Relaxed point defects in SrNa3Li4Ag2Mg2Te8 (Pm)

Each is one defect in a periodic cell, named by the atoms that it adds and removes. Nearby atoms may have rearranged, and its site needn't be the most stable one. Unless it was free, the lattice is the bulk crystal's, which may come from another functional.

One Na vacancy (Ag6Li12Mg6Na8Sr3Te24), relaxed in r2SCAN:
59
Lattice="-0.4936 0 11.4274 11.0599 0 10.9966 -0.9871 13.144 22.8549" pbc="T T T"
Te 1.548 2.098 6.184
Te 5.534 0.013 7.543
Na 2.456 0.15 8.541
Te 3.313 3.003 10.65
Te 7.526 2 11.348
Te 3.432 0.329 11.536
Li 0.892 4.175 11.54
Li 5.161 2.256 12.603
Te 0.047 6.425 13.279
Te 0.028 2.126 13.391
Te 4.587 2.236 15.2
Sr 1.862 4.324 15.28
Ag 10.275 2.101 15.531
Mg 5.88 0.022 16.32
Mg 6.01 4.388 16.285
Te 1.096 6.618 17.557
Li 3.85 6.496 17.844
Li 3.817 2.313 18.022
Li -0.658 8.719 18.129
Li -0.406 4.37 18.333
Te 5.243 4.434 18.937
Na 7.487 2.235 19.335
Na 1.986 8.659 19.969
Te 10.102 4.257 20.403
Ag 5.477 4.074 21.719
Ag 5.439 8.635 21.7
Mg 9.536 6.421 21.921
Mg 9.661 2.076 21.951
Te 6.833 6.363 22.655
Te 2.87 8.857 22.934
Li 0.244 8.635 23.069
Li 4.361 6.795 23.78
Na 8.375 8.601 24.512
Na 8.453 4.277 24.584
Te -0.518 10.881 24.798
Sr 1.533 8.718 26.403
Te 4.121 6.479 26.469
Te 4.151 10.984 26.5
Sr 1.457 13.121 26.592
Ag 9.851 6.531 26.879
Te 8.154 8.66 27.538
Te 8.283 4.348 27.627
Mg 5.38 8.717 27.644
Te 0.586 10.893 29.025
Li 3.363 10.944 29.249
Li -1.134 13.068 29.584
Te 4.584 8.741 30.312
Na 7.01 6.611 30.675
Na 6.86 10.947 30.777
Te 9.659 8.624 31.813
Ag 5.032 13.004 33.164
Mg 9.144 10.845 33.329
Te 6.48 10.814 34.087
Li -0.24 13.044 34.604
Li 3.997 10.799 35.225
Na 7.944 12.963 36.041
Ag 9.266 10.885 38.412
Te 7.654 13.086 39.063
Te 9.307 13.039 43.274
